Relaxed structures from a DFT study of Ta at the coincidence interface of Ru(0001) with TiN(001)

They can include metastable forms and reference structures, such as a clean host or a free molecule. Learned potentials proposed many of the starting structures, and made any amorphous part.

A periodic cell (N44Ru95TaTi44), relaxed in r2SCAN with the first 38 atoms held:
184
Lattice="-2.7043 9.368 0 -10.8172 0 0 -0.429 -0.5017 21.4518" pbc="T T T"
Ti -2.168 0.465 18.149
N -4.201 0.799 18.135
Ti -6.295 1.341 18.107
N -8.354 1.766 18.148
Ti -3.885 2.95 18.144
N -5.932 3.42 18.097
Ti -7.97 3.885 18.119
Ti -5.561 5.494 18.135
N -7.658 6.037 18.132
Ti -9.691 6.379 18.146
N -5.207 7.596 18.126
Ti -7.274 8.098 18.121
N -9.36 8.602 18.129
N -10.891 -0.011 18.208
Ti -10.409 2.086 18.245
N -1.807 2.53 18.185
N -10.05 4.297 18.181
Ti -12.274 4.745 18.24
N -3.506 5.061 18.154
N -11.797 6.827 18.204
Ti -3.165 7.312 18.187
Ti -11.395 8.887 18.195
Ru -6.598 -0.209 20.249
Ru -7.976 2.171 20.239
Ru -5.228 7.061 20.241
Ru -3.906 0.036 20.282
Ru -2.406 2.287 20.295
Ru -9.383 4.516 20.277
Ru -3.836 4.66 20.254
Ru -7.951 6.779 20.281
Ru -1.024 -0.087 20.388
Ru -5.298 2.245 20.419
Ru -6.622 4.506 20.42
Ru -10.725 6.883 20.445
Ru -9.309 -0.116 20.604
Ru -13.286 6.917 20.571
Ru -10.657 2.24 20.667
Ru -11.979 4.565 20.661
Ru -6.135 8.232 0.949
Ru -4.779 1.176 0.981
Ru -2.065 1.178 1.017
Ru -6.142 3.503 1.038
Ru -3.422 3.532 1.028
Ru -7.483 5.834 1.013
Ru -4.777 5.893 1.002
Ru -8.82 8.175 0.994
Ru -7.453 1.169 1.061
Ru -8.808 3.531 1.117
Ru -10.162 5.876 1.143
Ru -3.443 8.207 1.058
Ru -10.198 1.185 1.202
Ru -11.569 3.518 1.2
Ru -2.1 5.865 1.15
Ru -11.538 8.216 1.183
Ru -7.454 7.432 3.147
Ru -8.813 0.41 3.249
Ru -6.103 0.392 3.156
Ru -3.408 0.397 3.157
Ru -0.727 0.386 3.223
Ru -7.462 2.734 3.181
Ru -4.753 2.737 3.166
Ru -2.085 2.721 3.2
Ru -8.813 5.085 3.195
Ru -6.101 5.088 3.169
Ru -3.432 5.076 3.182
Ru -10.167 7.435 3.217
Ru -4.773 7.427 3.163
Ru -10.167 2.752 3.262
Ru -11.525 5.097 3.256
Ru -12.891 7.43 3.256
Ru -7.461 1.173 5.33
Ru -4.736 1.174 5.276
Ru -6.099 3.525 5.271
Ru -3.366 3.544 5.339
Ru -7.449 5.861 5.268
Ru -4.719 5.89 5.331
Ru -8.812 8.208 5.29
Ru -6.074 8.224 5.295
Ru -10.162 1.176 5.383
Ru -2.023 1.187 5.362
Ru -11.522 3.534 5.364
Ru -8.809 3.526 5.358
Ru -10.173 5.882 5.357
Ru -2.046 5.875 5.374
Ru -11.519 8.223 5.393
Ru -3.393 8.214 5.378
Ru -4.697 2.741 7.34
Ru -6.066 5.102 7.334
Ru -7.432 7.434 7.315
Ru -6.091 0.396 7.377
Ru -3.356 0.406 7.445
Ru -7.448 2.739 7.409
Ru -8.804 5.099 7.414
Ru -2.03 2.721 7.513
Ru -10.139 2.771 7.51
Ru -11.479 5.106 7.517
Ru -3.386 5.08 7.501
Ru -4.735 7.434 7.508
Ru -10.162 7.45 7.51
Ru -8.793 0.445 7.569
Ru -0.668 0.377 7.579
Ru -12.843 7.43 7.573
Ru -5.997 3.561 9.323
Ru -7.386 5.905 9.338
Ru -4.739 1.208 9.381
Ru -8.711 8.227 9.431
Ru -6.177 8.199 9.54
Ru -7.293 1.221 9.649
Ru -11.465 3.574 9.561
Ru -1.958 5.842 9.588
Ru -2.02 1.061 9.745
Ru -10.114 1.314 9.695
Ru -3.388 3.448 9.747
Ta -8.601 3.612 9.75
Ru -4.852 5.836 9.691
Ru -3.349 8.062 9.723
Ru -11.474 8.325 9.746
Ru -10.102 5.939 9.789
Ti -5.941 3.312 11.74
Ti -4.177 0.78 11.793
N -6.386 1.248 11.807
N -3.846 3.035 11.838
N -8.147 3.783 11.832
N -5.535 5.577 11.808
Ti -7.758 6.013 11.763
Ti -5.173 7.643 11.847
N -7.289 8.105 11.791
Ti -9.462 8.541 11.83
Ti -10.896 0.028 11.889
N -2.133 0.511 11.867
Ti -8.477 1.619 11.937
N -10.496 2.077 11.864
Ti -1.777 2.617 11.868
N -12.237 4.705 11.929
Ti -3.456 5.147 11.865
N -9.814 6.34 11.877
Ti -11.879 6.791 11.907
N -3.141 7.314 11.875
N -11.507 8.868 11.892
Ti -10.249 4.254 11.984
N -4.237 0.857 13.906
Ti -6.315 1.287 13.934
Ti -3.866 2.983 13.926
N -5.96 3.409 13.888
Ti -8.041 3.848 13.91
Ti -5.59 5.511 13.894
N -7.672 5.959 13.902
N -5.218 7.673 13.935
Ti -7.301 8.082 13.926
N -9.393 8.512 13.931
N -10.874 0.006 13.978
Ti -2.149 0.464 13.961
N -8.417 1.692 13.975
Ti -10.51 2.113 13.994
N -1.778 2.567 13.976
N -10.142 4.257 14.009
Ti -12.241 4.705 14.015
N -3.501 5.123 13.957
Ti -9.763 6.385 13.969
N -11.861 6.813 13.984
Ti -3.138 7.281 13.987
Ti -11.491 8.9 14
Ti -4.219 0.828 16.02
N -6.307 1.29 16.033
N -3.857 2.978 16.044
Ti -5.944 3.413 16.01
N -8.028 3.848 16.044
N -5.579 5.536 16.027
Ti -7.653 5.996 16.02
Ti -5.205 7.64 16.042
N -7.295 8.097 16.034
Ti -9.376 8.556 16.041
Ti -10.863 0.024 16.085
N -2.133 0.429 16.063
Ti -8.402 1.717 16.053
N -10.496 2.135 16.112
Ti -1.761 2.583 16.098
Ti -10.125 4.243 16.089
N -12.211 4.689 16.124
Ti -3.493 5.108 16.064
N -9.751 6.4 16.065
Ti -11.845 6.811 16.087
N -3.113 7.243 16.093
N -11.477 8.95 16.099

A periodic cell (N44Ru95TaTi44), relaxed in r2SCAN with the first 38 atoms held:
184
Lattice="-2.7043 9.368 0 -10.8172 0 0 -0.429 -0.5017 21.4518" pbc="T T T"
Ti -2.168 0.465 18.149
N -4.201 0.799 18.135
Ti -6.295 1.341 18.107
N -8.354 1.766 18.148
Ti -3.885 2.95 18.144
N -5.932 3.42 18.097
Ti -7.97 3.885 18.119
Ti -5.561 5.494 18.135
N -7.658 6.037 18.132
Ti -9.691 6.379 18.146
N -5.207 7.596 18.126
Ti -7.274 8.098 18.121
N -9.36 8.602 18.129
N -10.891 -0.011 18.208
Ti -10.409 2.086 18.245
N -1.807 2.53 18.185
N -10.05 4.297 18.181
Ti -12.274 4.745 18.24
N -3.506 5.061 18.154
N -11.797 6.827 18.204
Ti -3.165 7.312 18.187
Ti -11.395 8.887 18.195
Ru -6.598 -0.209 20.249
Ru -7.976 2.171 20.239
Ru -5.228 7.061 20.241
Ru -3.906 0.036 20.282
Ru -2.406 2.287 20.295
Ru -9.383 4.516 20.277
Ru -3.836 4.66 20.254
Ru -7.951 6.779 20.281
Ru -1.024 -0.087 20.388
Ru -5.298 2.245 20.419
Ru -6.622 4.506 20.42
Ru -10.725 6.883 20.445
Ru -9.309 -0.116 20.604
Ru -13.286 6.917 20.571
Ru -10.657 2.24 20.667
Ru -11.979 4.565 20.661
Ru -6.154 8.228 0.95
Ru -4.794 1.168 0.981
Ru -2.081 1.169 1.019
Ru -6.157 3.497 1.04
Ru -3.441 3.528 1.036
Ru -7.503 5.831 1.007
Ru -4.793 5.886 1.009
Ru -8.835 8.169 0.997
Ru -7.467 1.165 1.065
Ru -8.824 3.527 1.119
Ru -10.177 5.873 1.144
Ru -2.123 5.856 1.15
Ru -3.457 8.2 1.062
Ru -10.217 1.18 1.203
Ru -11.59 3.51 1.198
Ru -11.553 8.214 1.182
Ru -6.132 0.382 3.162
Ru -3.44 0.39 3.164
Ru -0.76 0.378 3.232
Ru -7.491 2.726 3.182
Ru -4.792 2.727 3.164
Ru -2.112 2.713 3.198
Ru -11.556 5.079 3.244
Ru -8.843 5.077 3.193
Ru -6.134 5.075 3.164
Ru -3.462 5.068 3.208
Ru -12.931 7.429 3.24
Ru -10.197 7.424 3.212
Ru -7.483 7.422 3.156
Ru -4.807 7.427 3.155
Ru -8.849 0.403 3.252
Ru -10.203 2.742 3.264
Ru -7.504 1.17 5.325
Ru -4.779 1.169 5.287
Ru -8.855 3.514 5.346
Ru -6.135 3.508 5.288
Ru -3.417 3.509 5.345
Ru -7.499 5.852 5.275
Ru -4.782 5.885 5.327
Ru -8.855 8.185 5.292
Ru -6.122 8.216 5.314
Ru -10.22 1.17 5.388
Ru -2.078 1.17 5.378
Ru -11.577 3.519 5.374
Ru -10.213 5.865 5.358
Ru -2.085 5.87 5.352
Ru -11.573 8.209 5.377
Ru -3.44 8.187 5.388
Ru -7.481 7.412 7.343
Ru -6.151 0.376 7.356
Ru -7.515 2.721 7.391
Ru -4.786 2.711 7.404
Ru -8.876 5.067 7.419
Ru -6.145 5.073 7.352
Ru -3.434 0.395 7.5
Ru -2.061 2.688 7.546
Ru -10.203 2.768 7.533
Ru -11.511 5.083 7.517
Ru -10.242 7.428 7.476
Ru -4.81 7.449 7.536
Ru -8.865 0.419 7.551
Ru -0.732 0.353 7.599
Ta -3.441 5.075 7.58
Ru -12.898 7.446 7.582
Ru -6.152 3.526 9.342
Ru -7.499 5.865 9.334
Ru -4.866 1.164 9.441
Ru -8.831 8.206 9.388
Ru -7.418 1.214 9.542
Ru -11.51 3.576 9.585
Ru -6.303 8.183 9.625
Ru -10.171 1.313 9.714
Ru -8.75 3.574 9.723
Ru -4.967 5.825 9.748
Ru -1.993 5.831 9.659
Ru -3.406 8.026 9.744
Ru -2.081 1.025 9.761
Ru -3.483 3.377 9.778
Ru -10.133 5.925 9.775
Ru -11.524 8.31 9.767
Ti -4.141 0.808 11.829
N -6.318 1.29 11.807
Ti -5.851 3.382 11.78
N -8.071 3.815 11.823
Ti -7.706 6.027 11.772
N -7.232 8.127 11.81
Ti -9.425 8.601 11.805
Ti -10.858 0.018 11.878
N -2.101 0.519 11.884
Ti -8.43 1.735 11.855
N -10.467 2.078 11.872
Ti -1.74 2.616 11.879
N -3.803 3.055 11.875
Ti -10.152 4.23 11.881
N -12.208 4.714 11.882
Ti -3.437 5.16 11.86
N -5.508 5.576 11.853
N -9.767 6.349 11.861
Ti -11.82 6.787 11.91
N -3.11 7.32 11.873
Ti -5.147 7.659 11.874
N -11.466 8.886 11.881
N -4.208 0.868 13.92
Ti -6.3 1.306 13.931
N -8.386 1.713 13.947
Ti -3.829 3 13.949
N -5.934 3.422 13.899
Ti -8.017 3.867 13.914
Ti -5.561 5.524 13.925
N -7.648 5.971 13.904
Ti -9.735 6.39 13.95
Ti -7.283 8.089 13.931
N -9.364 8.527 13.92
N -10.841 0.014 13.973
Ti -2.114 0.472 13.97
Ti -10.477 2.11 13.986
N -1.743 2.576 13.975
N -10.108 4.263 13.97
Ti -12.199 4.701 13.993
N -3.465 5.133 13.961
N -11.827 6.823 13.974
Ti -3.1 7.288 13.987
N -5.189 7.684 13.95
Ti -11.461 8.922 13.969
Ti -4.207 0.828 16.023
N -6.297 1.295 16.035
Ti -5.927 3.414 16.012
N -8.018 3.853 16.034
N -5.563 5.541 16.039
Ti -7.648 6.004 16.02
Ti -5.191 7.646 16.047
N -7.283 8.102 16.036
Ti -9.368 8.566 16.037
Ti -10.843 0.025 16.083
N -2.117 0.434 16.067
Ti -8.389 1.728 16.055
N -10.478 2.143 16.107
Ti -1.743 2.592 16.095
N -3.841 2.984 16.051
Ti -10.114 4.247 16.092
N -12.192 4.693 16.113
Ti -3.473 5.118 16.067
N -9.738 6.403 16.059
Ti -11.823 6.807 16.077
N -3.096 7.247 16.091
N -11.463 8.958 16.087

A periodic cell (N44Ru95TaTi44), relaxed in r2SCAN with the first 38 atoms held:
184
Lattice="-2.7043 9.368 0 -10.8172 0 0 -0.429 -0.5017 21.4518" pbc="T T T"
Ti -2.168 0.465 18.149
N -4.201 0.799 18.135
Ti -6.295 1.341 18.107
N -8.354 1.766 18.148
Ti -3.885 2.95 18.144
N -5.932 3.42 18.097
Ti -7.97 3.885 18.119
Ti -5.561 5.494 18.135
N -7.658 6.037 18.132
Ti -9.691 6.379 18.146
N -5.207 7.596 18.126
Ti -7.274 8.098 18.121
N -9.36 8.602 18.129
N -10.891 -0.011 18.208
Ti -10.409 2.086 18.245
N -1.807 2.53 18.185
N -10.05 4.297 18.181
Ti -12.274 4.745 18.24
N -3.506 5.061 18.154
N -11.797 6.827 18.204
Ti -3.165 7.312 18.187
Ti -11.395 8.887 18.195
Ru -6.598 -0.209 20.249
Ru -7.976 2.171 20.239
Ru -5.228 7.061 20.241
Ru -3.906 0.036 20.282
Ru -2.406 2.287 20.295
Ru -9.383 4.516 20.277
Ru -3.836 4.66 20.254
Ru -7.951 6.779 20.281
Ru -1.024 -0.087 20.388
Ru -5.298 2.245 20.419
Ru -6.622 4.506 20.42
Ru -10.725 6.883 20.445
Ru -9.309 -0.116 20.604
Ru -13.286 6.917 20.571
Ru -10.657 2.24 20.667
Ru -11.979 4.565 20.661
Ru -4.799 1.169 0.982
Ru -2.086 1.172 1.023
Ru -6.161 3.498 1.04
Ru -3.446 3.523 1.041
Ru -7.503 5.827 1.012
Ru -4.801 5.885 1.01
Ru -8.841 8.172 0.997
Ru -6.157 8.223 0.959
Ru -7.47 1.164 1.062
Ru -8.828 3.528 1.122
Ru -10.184 5.874 1.145
Ru -2.124 5.858 1.143
Ru -3.461 8.205 1.054
Ru -10.223 1.18 1.202
Ru -11.595 3.508 1.196
Ru -11.56 8.212 1.184
Ru -7.486 7.429 3.148
Ru -6.139 0.386 3.159
Ru -3.448 0.385 3.168
Ru -0.769 0.385 3.23
Ru -7.504 2.726 3.175
Ru -4.789 2.728 3.164
Ru -2.126 2.715 3.212
Ru -8.855 5.074 3.184
Ru -6.142 5.079 3.19
Ru -3.469 5.058 3.178
Ru -12.934 7.423 3.249
Ru -10.207 7.425 3.215
Ru -4.821 7.431 3.152
Ru -8.859 0.399 3.25
Ru -10.21 2.744 3.262
Ru -11.568 5.086 3.253
Ru -7.519 1.169 5.325
Ru -4.786 1.17 5.294
Ru -6.157 3.491 5.278
Ru -7.529 5.853 5.268
Ru -4.769 5.887 5.312
Ru -8.864 8.196 5.292
Ru -6.138 8.2 5.329
Ru -10.232 1.173 5.385
Ru -2.092 1.17 5.381
Ru -11.586 3.513 5.367
Ru -8.867 3.522 5.352
Ru -3.442 3.528 5.365
Ru -10.221 5.865 5.357
Ru -2.11 5.864 5.362
Ru -11.585 8.205 5.381
Ru -3.458 8.212 5.372
Ru -6.165 0.385 7.356
Ru -7.554 2.702 7.398
Ru -4.764 2.709 7.422
Ru -8.911 5.067 7.432
Ta -6.104 5.081 7.401
Ru -7.511 7.423 7.365
Ru -8.89 0.417 7.539
Ru -3.443 0.384 7.506
Ru -2.111 2.707 7.541
Ru -10.213 2.761 7.527
Ru -11.557 5.104 7.506
Ru -3.42 5.054 7.52
Ru -10.251 7.424 7.474
Ru -4.809 7.461 7.534
Ru -0.744 0.372 7.599
Ru -12.93 7.426 7.552
Ru -6.184 3.502 9.393
Ru -7.498 5.837 9.384
Ru -8.859 8.211 9.392
Ru -7.453 1.192 9.527
Ru -4.875 1.156 9.45
Ru -11.523 3.584 9.569
Ru -2.037 5.86 9.573
Ru -6.325 8.171 9.644
Ru -10.204 1.313 9.72
Ru -8.774 3.578 9.723
Ru -4.872 5.825 9.737
Ru -3.409 8.082 9.715
Ru -2.101 1.032 9.765
Ru -3.5 3.431 9.757
Ru -10.205 5.926 9.771
Ru -11.554 8.293 9.75
Ti -4.135 0.809 11.83
N -6.302 1.297 11.809
Ti -8.419 1.738 11.847
Ti -5.827 3.403 11.796
N -8.075 3.811 11.815
N -5.494 5.581 11.838
Ti -7.695 6.052 11.781
N -7.222 8.128 11.804
Ti -9.43 8.602 11.801
Ti -10.841 0.006 11.89
N -2.096 0.516 11.882
N -10.459 2.07 11.87
Ti -1.74 2.616 11.866
N -3.791 3.054 11.859
Ti -10.152 4.233 11.882
N -12.189 4.688 11.939
Ti -3.406 5.162 11.879
N -9.762 6.351 11.857
Ti -11.827 6.764 11.902
N -3.098 7.308 11.879
Ti -5.126 7.649 11.868
N -11.463 8.876 11.873
N -4.203 0.87 13.92
Ti -6.297 1.304 13.925
N -8.379 1.711 13.943
N -5.927 3.424 13.895
Ti -8.008 3.867 13.903
Ti -5.558 5.532 13.921
N -7.642 5.971 13.899
Ti -9.732 6.39 13.949
N -5.183 7.683 13.948
Ti -7.276 8.096 13.93
N -9.361 8.526 13.917
N -10.835 0.011 13.975
Ti -2.108 0.467 13.965
Ti -10.471 2.108 13.983
N -1.736 2.569 13.975
Ti -3.82 2.997 13.951
N -10.101 4.261 13.973
Ti -12.189 4.695 14.006
N -3.458 5.131 13.969
N -11.821 6.819 13.977
Ti -3.093 7.283 13.994
Ti -11.452 8.918 13.97
Ti -4.204 0.827 16.022
N -6.293 1.295 16.033
Ti -5.925 3.416 16.009
N -8.015 3.853 16.031
N -5.56 5.541 16.038
Ti -7.645 6.005 16.019
Ti -5.188 7.645 16.046
N -7.28 8.102 16.035
Ti -9.366 8.565 16.035
Ti -10.838 0.024 16.081
N -2.114 0.433 16.066
Ti -8.384 1.726 16.054
N -10.474 2.142 16.107
Ti -1.741 2.588 16.099
N -3.838 2.982 16.051
Ti -10.108 4.245 16.095
N -12.187 4.69 16.119
Ti -3.472 5.117 16.068
N -9.735 6.403 16.059
Ti -11.82 6.806 16.081
N -3.093 7.246 16.096
N -11.46 8.957 16.086

A slab (N44Ru95TaTi44), relaxed in r2SCAN with the first 38 atoms held:
184
Lattice="-2.7043 9.368 0 -10.8172 0 0 0 0 32.19" pbc="T T F"
N -4.201 0.799 12.841
Ti -6.295 1.341 12.812
Ti -3.885 2.95 12.849
N -5.932 3.42 12.803
Ti -7.97 3.885 12.824
Ti -5.561 5.494 12.841
N -7.658 6.037 12.838
N -5.207 7.596 12.832
Ti -7.274 8.098 12.827
N -9.36 8.602 12.834
Ti -2.168 0.465 12.855
N -8.354 1.766 12.853
N -1.807 2.53 12.89
N -10.05 4.297 12.887
Ti -1.456 4.745 12.945
N -3.506 5.061 12.86
Ti -9.691 6.379 12.852
N -11.797 6.827 12.91
Ti -3.165 7.312 12.892
Ti -11.395 8.887 12.901
N -2.778 9.357 12.914
Ti -10.409 2.086 12.95
Ru -7.976 2.171 14.945
Ru -5.228 7.061 14.946
Ru -3.906 0.036 14.987
Ru -2.406 2.287 15.001
Ru -9.383 4.516 14.982
Ru -3.836 4.66 14.959
Ru -7.951 6.779 14.987
Ru -9.302 9.159 14.955
Ru -5.298 2.245 15.125
Ru -6.622 4.506 15.125
Ru -3.728 9.281 15.093
Ru -10.725 6.883 15.151
Ru -2.468 6.917 15.277
Ru -12.013 9.252 15.31
Ru -10.657 2.24 15.373
Ru -11.979 4.565 15.367
N -2.115 0.434 6.516
N -6.299 1.29 6.502
N -10.48 2.142 6.518
N -3.836 2.989 6.509
N -8.022 3.845 6.506
N -1.379 4.692 6.519
N -5.558 5.545 6.503
N -9.744 6.399 6.513
N -3.098 7.245 6.519
N -7.281 8.102 6.501
N -11.465 8.955 6.518
Ti -0.028 0.012 6.684
Ti -4.201 0.86 6.661
Ti -8.398 1.716 6.674
Ti -1.742 2.567 6.682
Ti -5.929 3.415 6.654
Ti -10.115 4.267 6.68
Ti -3.462 5.118 6.676
Ti -7.658 5.971 6.661
Ti -11.83 6.822 6.683
Ti -5.184 7.671 6.668
Ti -9.378 8.53 6.667
N -4.208 0.861 8.631
Ti -6.301 1.29 8.649
N -8.392 1.712 8.649
N -5.929 3.416 8.622
Ti -5.556 5.542 8.648
N -7.65 5.972 8.631
N -5.189 7.674 8.641
Ti -7.281 8.1 8.648
N -9.373 8.526 8.639
N -0.027 0.012 8.661
Ti -2.117 0.436 8.665
Ti -10.481 2.136 8.674
N -1.746 2.568 8.664
Ti -3.837 2.986 8.655
Ti -8.022 3.848 8.653
N -10.112 4.267 8.662
Ti -1.377 4.697 8.676
N -3.466 5.121 8.652
Ti -9.741 6.398 8.662
N -11.831 6.822 8.659
Ti -3.099 7.254 8.673
Ti -11.465 8.948 8.671
Ti -4.198 0.841 10.708
Ti -8.397 1.725 10.735
Ti -5.926 3.421 10.699
Ti -3.467 5.105 10.739
Ti -7.655 5.995 10.707
Ti -5.185 7.647 10.725
Ti -9.379 8.551 10.721
Ti -0.029 0.018 10.756
N -2.116 0.431 10.781
N -6.299 1.293 10.754
N -10.481 2.142 10.818
Ti -1.742 2.576 10.768
N -3.837 2.98 10.771
N -8.021 3.852 10.761
Ti -10.118 4.257 10.772
N -1.377 4.691 10.819
N -5.56 5.54 10.761
N -9.742 6.401 10.78
Ti -11.83 6.813 10.754
N -3.097 7.245 10.801
N -7.282 8.101 10.756
N -11.467 8.955 10.802
Ru -6.586 7.725 17.116
Ru -7.893 0.668 17.223
Ru -5.228 0.672 17.151
Ru -2.516 0.67 17.176
Ru -6.589 2.997 17.207
Ru -3.878 3.024 17.202
Ru -7.927 5.328 17.175
Ru -5.231 5.383 17.168
Ru -9.264 7.672 17.159
Ru -3.894 7.699 17.21
Ru -9.246 3.03 17.276
Ru -10.597 5.373 17.3
Ru -2.551 5.351 17.304
Ru -11.975 7.711 17.339
Ru -10.644 0.678 17.353
Ru -1.203 3.009 17.352
Ru -5.229 2.231 19.333
Ru -6.574 4.579 19.341
Ru -3.902 4.571 19.343
Ru -7.921 6.917 19.326
Ru -5.249 6.923 19.324
Ru -9.27 9.246 19.331
Ru -6.585 9.257 19.323
Ru -7.924 2.226 19.355
Ru -2.556 2.221 19.355
Ru -10.623 2.25 19.397
Ru -11.986 4.59 19.394
Ru -9.271 4.578 19.374
Ru -10.618 6.922 19.379
Ru -2.539 6.925 19.378
Ru -11.972 9.273 19.396
Ru -3.9 9.251 19.362
Ru -10.644 0.672 21.506
Ru -7.922 0.674 21.51
Ru -5.221 0.669 21.467
Ru -2.537 0.67 21.493
Ru -9.278 3.017 21.525
Ru -6.577 3.024 21.476
Ru -3.884 3.018 21.518
Ru -1.183 3.02 21.492
Ru -10.636 5.355 21.527
Ru -7.923 5.36 21.498
Ru -5.24 5.359 21.489
Ru -2.528 5.354 21.492
Ru -11.986 7.699 21.516
Ru -9.274 7.697 21.496
Ru -6.585 7.706 21.488
Ru -3.887 7.698 21.495
Ru -10.638 2.237 23.641
Ru -7.928 2.234 23.632
Ru -5.232 2.233 23.649
Ru -2.53 2.239 23.647
Ru -9.28 4.579 23.649
Ru -3.881 4.577 23.645
Ru -10.635 6.918 23.645
Ru -7.929 6.92 23.646
Ru -5.237 6.921 23.635
Ru -2.528 6.92 23.638
Ru -11.988 9.267 23.638
Ru -9.282 9.255 23.633
Ru -3.881 9.255 23.637
Ru -11.998 4.574 23.668
Ru -6.578 4.573 23.667
Ru -6.586 9.269 23.654
Ru -5.254 0.621 25.702
Ru -2.504 0.633 25.701
Ru -10.649 0.678 25.674
Ru -7.917 0.666 25.678
Ru -9.286 3.02 25.696
Ru -6.636 3.019 25.706
Ru -1.119 3.019 25.704
Ru -7.915 5.349 25.704
Ru -10.659 5.365 25.703
Ru -5.271 5.388 25.706
Ru -2.482 5.404 25.704
Ru -11.985 7.693 25.685
Ru -9.287 7.705 25.69
Ru -6.583 7.709 25.704
Ru -3.882 7.69 25.679
Ta -3.881 3.017 25.775

A slab (N44Ru95TaTi44), relaxed in r2SCAN with the first 38 atoms held:
184
Lattice="-2.7043 9.368 0 -10.8172 0 0 0 0 32.19" pbc="T T F"
N -4.201 0.799 12.841
Ti -6.295 1.341 12.812
Ti -3.885 2.95 12.849
N -5.932 3.42 12.803
Ti -7.97 3.885 12.824
Ti -5.561 5.494 12.841
N -7.658 6.037 12.838
N -5.207 7.596 12.832
Ti -7.274 8.098 12.827
N -9.36 8.602 12.834
Ti -2.168 0.465 12.855
N -8.354 1.766 12.853
N -1.807 2.53 12.89
N -10.05 4.297 12.887
Ti -1.456 4.745 12.945
N -3.506 5.061 12.86
Ti -9.691 6.379 12.852
N -11.797 6.827 12.91
Ti -3.165 7.312 12.892
Ti -11.395 8.887 12.901
N -2.778 9.357 12.914
Ti -10.409 2.086 12.95
Ru -7.976 2.171 14.945
Ru -5.228 7.061 14.946
Ru -3.906 0.036 14.987
Ru -2.406 2.287 15.001
Ru -9.383 4.516 14.982
Ru -3.836 4.66 14.959
Ru -7.951 6.779 14.987
Ru -9.302 9.159 14.955
Ru -5.298 2.245 15.125
Ru -6.622 4.506 15.125
Ru -3.728 9.281 15.093
Ru -10.725 6.883 15.151
Ru -2.468 6.917 15.277
Ru -12.013 9.252 15.31
Ru -10.657 2.24 15.373
Ru -11.979 4.565 15.367
N -2.115 0.434 6.516
N -6.3 1.29 6.502
N -10.48 2.142 6.518
N -3.836 2.989 6.509
N -8.023 3.845 6.506
N -1.379 4.692 6.52
N -5.558 5.545 6.503
N -9.744 6.399 6.513
N -3.099 7.245 6.519
N -7.282 8.102 6.501
N -11.465 8.956 6.518
Ti -0.028 0.013 6.684
Ti -4.201 0.86 6.661
Ti -8.398 1.716 6.674
Ti -1.743 2.568 6.682
Ti -5.929 3.415 6.654
Ti -10.115 4.267 6.681
Ti -3.462 5.119 6.676
Ti -7.658 5.972 6.661
Ti -11.831 6.822 6.683
Ti -5.184 7.671 6.668
Ti -9.378 8.53 6.667
N -4.208 0.861 8.631
Ti -6.301 1.29 8.649
N -8.392 1.713 8.649
N -5.929 3.417 8.622
Ti -5.556 5.543 8.648
N -7.65 5.972 8.631
N -5.189 7.675 8.642
Ti -7.281 8.1 8.648
N -9.373 8.527 8.64
N -0.027 0.012 8.661
Ti -2.118 0.436 8.665
Ti -10.481 2.137 8.674
N -1.746 2.568 8.664
Ti -3.837 2.987 8.655
Ti -8.022 3.848 8.653
N -10.112 4.267 8.662
Ti -1.377 4.697 8.676
N -3.466 5.121 8.652
Ti -9.741 6.398 8.662
N -11.831 6.823 8.659
Ti -3.099 7.254 8.673
Ti -11.465 8.949 8.672
Ti -4.198 0.841 10.709
Ti -8.398 1.725 10.736
Ti -5.926 3.421 10.7
Ti -3.467 5.105 10.739
Ti -7.655 5.995 10.707
Ti -5.185 7.648 10.725
Ti -9.378 8.552 10.721
Ti -0.029 0.018 10.756
N -2.116 0.432 10.781
N -6.299 1.293 10.753
N -10.481 2.142 10.818
Ti -1.742 2.576 10.769
N -3.837 2.981 10.77
N -8.021 3.852 10.761
Ti -10.118 4.257 10.772
N -1.377 4.691 10.819
N -5.56 5.541 10.761
N -9.742 6.402 10.78
Ti -11.83 6.813 10.754
N -3.097 7.245 10.8
N -7.282 8.102 10.756
N -11.467 8.955 10.803
Ru -5.223 0.674 17.149
Ru -6.584 7.725 17.114
Ru -7.894 0.666 17.228
Ru -2.517 0.67 17.171
Ru -6.585 2.998 17.205
Ru -3.876 3.024 17.19
Ru -7.925 5.327 17.176
Ru -5.228 5.383 17.167
Ru -9.263 7.672 17.167
Ru -3.892 7.697 17.217
Ru -9.245 3.029 17.277
Ru -10.592 5.37 17.296
Ru -2.552 5.35 17.299
Ru -11.974 7.713 17.341
Ru -10.639 0.678 17.359
Ru -1.201 3.007 17.35
Ru -7.921 2.231 19.35
Ru -5.222 2.23 19.333
Ru -6.569 4.58 19.337
Ru -3.9 4.566 19.342
Ru -7.917 6.916 19.326
Ru -5.244 6.92 19.327
Ru -9.26 9.243 19.323
Ru -6.581 9.256 19.319
Ru -2.554 2.22 19.354
Ru -10.619 2.257 19.393
Ru -11.984 4.591 19.388
Ru -9.265 4.574 19.374
Ru -10.607 6.92 19.37
Ru -2.544 6.92 19.372
Ru -3.904 9.249 19.356
Ru -11.967 9.269 19.415
Ru -10.656 0.678 21.488
Ru -7.898 0.682 21.494
Ru -5.222 0.673 21.479
Ru -2.524 0.674 21.506
Ru -9.274 3.001 21.527
Ru -6.571 3.019 21.485
Ru -3.877 3.011 21.511
Ru -1.176 3.018 21.507
Ru -10.627 5.355 21.523
Ru -7.919 5.359 21.493
Ru -5.225 5.362 21.499
Ru -2.533 5.357 21.5
Ru -11.983 7.672 21.492
Ru -9.276 7.704 21.494
Ru -6.577 7.702 21.486
Ru -3.873 7.705 21.501
Ru -9.273 4.566 23.649
Ru -6.57 4.579 23.648
Ru -3.877 4.568 23.647
Ru -7.93 6.92 23.639
Ru -5.225 6.914 23.64
Ru -6.579 9.261 23.649
Ru -5.228 2.233 23.653
Ru -2.523 2.232 23.653
Ru -10.64 2.258 23.666
Ru -7.917 2.262 23.656
Ru -11.994 4.582 23.663
Ru -10.606 6.905 23.658
Ru -2.544 6.898 23.663
Ru -9.247 9.247 23.652
Ta -11.983 9.262 23.699
Ru -3.905 9.253 23.659
Ru -10.665 0.684 25.739
Ru -7.89 0.686 25.735
Ru -5.215 0.671 25.695
Ru -2.533 0.67 25.699
Ru -9.278 3.01 25.701
Ru -6.57 3.035 25.697
Ru -3.879 3.007 25.698
Ru -1.17 3.024 25.699
Ru -10.615 5.348 25.697
Ru -7.927 5.357 25.691
Ru -5.222 5.36 25.694
Ru -2.541 5.352 25.697
Ru -11.983 7.659 25.735
Ru -9.27 7.689 25.698
Ru -6.575 7.689 25.69
Ru -3.882 7.692 25.694
